Relaxed crystal structures

CdSnN2 (R-3m), relaxed in r2SCAN+rVV10:
{"group": "R-3m", "cell": {"a": 3.317, "c": 18.634}, "sites": [["Cd", "3a", 0, 0, 0], ["Sn", "3b", 0, 0, 0.5], ["N", "6c", 0, 0, 0.1087]]}
